Relaxed structures from a DFT study of an adlayer of OH on Rh(111)

They can include metastable forms and reference structures, such as a clean host or a free molecule. Learned potentials proposed many of the starting structures, and made any amorphous part.

A slab (H16O16Rh64), relaxed in rev-vdW-DF2 with the first 32 atoms held:
96
Lattice="10.7803 0 0 -5.3901 9.336 0 0 0 22.5" pbc="T T F"
Rh 0 1.556 6
Rh 2.695 1.556 6
Rh 5.39 1.556 6
Rh 8.085 1.556 6
Rh -1.347 3.89 6
Rh 1.347 3.89 6
Rh 4.043 3.89 6
Rh 6.738 3.89 6
Rh -2.695 6.224 6
Rh 0 6.224 6
Rh 2.695 6.224 6
Rh 5.39 6.224 6
Rh -4.043 8.558 6
Rh -1.348 8.558 6
Rh 1.348 8.558 6
Rh 4.043 8.558 6
Rh 1.347 0.778 8.2
Rh 4.043 0.778 8.2
Rh 6.738 0.778 8.2
Rh 9.433 0.778 8.2
Rh 0 3.112 8.2
Rh 2.695 3.112 8.2
Rh 5.39 3.112 8.2
Rh 8.085 3.112 8.2
Rh -1.347 5.446 8.2
Rh 1.347 5.446 8.2
Rh 4.043 5.446 8.2
Rh 6.738 5.446 8.2
Rh -2.695 7.78 8.2
Rh 0 7.78 8.2
Rh 2.695 7.78 8.2
Rh 5.39 7.78 8.2
Rh 2.683 0.001 10.409
Rh 5.383 0.003 10.396
Rh 8.075 0.012 10.404
Rh 10.77 0.002 10.403
Rh 1.332 2.342 10.41
Rh 4.029 2.333 10.404
Rh 6.723 2.346 10.408
Rh 9.426 2.337 10.399
Rh -2.694 4.673 10.412
Rh 0.004 4.676 10.404
Rh 2.697 4.667 10.406
Rh 5.386 4.672 10.401
Rh -1.351 7.007 10.396
Rh 1.348 7.01 10.411
Rh 4.04 7.004 10.402
Rh 6.731 7.003 10.408
Rh -1.367 8.553 12.55
Rh 2.71 1.546 12.576
Rh 8.066 1.544 12.566
Rh -0.017 1.575 12.559
Rh 5.385 1.584 12.563
Rh -1.345 3.897 12.555
Rh 1.37 3.878 12.573
Rh 4.049 3.915 12.56
Rh 6.759 3.899 12.578
Rh -2.703 6.234 12.566
Rh -0.004 6.207 12.563
Rh 2.688 6.24 12.566
Rh 5.389 6.246 12.57
Rh -4.065 8.584 12.581
Rh 1.309 8.557 12.568
Rh 4.021 8.564 12.562
O 2.748 1.483 14.469
O 8.031 1.493 14.494
O -0.041 1.589 14.467
O 5.398 1.642 14.491
O -1.321 3.882 14.519
O 1.423 3.864 14.468
O 4.07 3.91 14.524
O 6.85 3.908 14.475
O 0.01 6.152 14.49
O 5.418 6.236 14.542
O -2.723 6.297 14.494
O 2.623 6.274 14.501
O -1.369 8.549 14.517
O 3.944 8.537 14.51
O 1.218 8.557 14.466
O -4.117 8.65 14.491
H 3.246 0.64 14.736
H 7.831 3.891 14.735
H 0.986 6.139 14.75
H 0.239 8.54 14.736
H 8.887 0.059 14.792
H 0.833 0.167 14.779
H 7.06 1.508 14.765
H -0.439 2.461 14.783
H 4.967 2.514 14.762
H 2.388 3.819 14.759
H -0.843 4.728 14.789
H 4.495 4.77 14.811
H 7.085 6.262 14.764
H 5.123 7.133 14.845
H 2.946 7.188 14.768
H -1.879 7.723 14.788

A slab (H16O16Rh64), relaxed in rev-vdW-DF2 with the first 32 atoms held:
96
Lattice="10.7803 0 0 -5.3901 9.336 0 0 0 22.5" pbc="T T F"
Rh 0 1.556 6
Rh 2.695 1.556 6
Rh 5.39 1.556 6
Rh 8.085 1.556 6
Rh -1.347 3.89 6
Rh 1.347 3.89 6
Rh 4.043 3.89 6
Rh 6.738 3.89 6
Rh -2.695 6.224 6
Rh 0 6.224 6
Rh 2.695 6.224 6
Rh 5.39 6.224 6
Rh -4.043 8.558 6
Rh -1.348 8.558 6
Rh 1.348 8.558 6
Rh 4.043 8.558 6
Rh 1.347 0.778 8.2
Rh 4.043 0.778 8.2
Rh 6.738 0.778 8.2
Rh 9.433 0.778 8.2
Rh 0 3.112 8.2
Rh 2.695 3.112 8.2
Rh 5.39 3.112 8.2
Rh 8.085 3.112 8.2
Rh -1.347 5.446 8.2
Rh 1.347 5.446 8.2
Rh 4.043 5.446 8.2
Rh 6.738 5.446 8.2
Rh -2.695 7.78 8.2
Rh 0 7.78 8.2
Rh 2.695 7.78 8.2
Rh 5.39 7.78 8.2
Rh 2.687 0.004 10.405
Rh 8.076 0.003 10.398
Rh 10.767 0.011 10.412
Rh 1.343 2.335 10.406
Rh 4.036 2.337 10.405
Rh 6.725 2.33 10.401
Rh 9.419 2.337 10.405
Rh -0.001 4.666 10.407
Rh 2.696 4.669 10.395
Rh 5.392 4.672 10.406
Rh 8.083 4.669 10.404
Rh -4.049 7.012 10.408
Rh -1.359 7.002 10.4
Rh 1.347 7 10.405
Rh 4.039 7.003 10.403
Rh -0.012 9.329 10.412
Rh 0.004 1.559 12.574
Rh 2.692 1.554 12.569
Rh 5.409 1.552 12.571
Rh 8.095 1.569 12.56
Rh -1.343 3.924 12.57
Rh 1.349 3.889 12.557
Rh 4.039 3.87 12.559
Rh 6.739 3.89 12.568
Rh -2.708 6.238 12.562
Rh 0.01 6.224 12.562
Rh 2.691 6.24 12.564
Rh 5.363 6.2 12.574
Rh -4.076 8.549 12.571
Rh -1.368 8.554 12.568
Rh 1.329 8.555 12.562
Rh 4.034 8.575 12.562
O 2.768 1.51 14.51
O 5.441 1.497 14.466
O 0.001 1.65 14.504
O 8.133 1.609 14.506
O 1.383 3.886 14.501
O 3.996 3.892 14.515
O 6.805 3.887 14.489
O -1.332 3.989 14.476
O 5.322 6.107 14.469
O -2.788 6.233 14.484
O 0.029 6.228 14.534
O 2.723 6.28 14.473
O -4.11 8.489 14.494
O 4.002 8.539 14.54
O -1.43 8.582 14.456
O 1.256 8.568 14.505
H 3.41 0.065 14.723
H 5.9 0.624 14.726
H 4.845 5.244 14.727
H 3.202 7.136 14.736
H -0.955 1.81 14.767
H 3.503 2.127 14.784
H 7.635 2.438 14.788
H 0.905 3.04 14.776
H 3.039 4.078 14.762
H 7.24 4.757 14.758
H -1.028 4.909 14.753
H 0.821 5.688 14.796
H -3.28 7.067 14.77
H 0.676 7.789 14.772
H 5.719 8.572 14.798
H 3.398 9.261 14.85
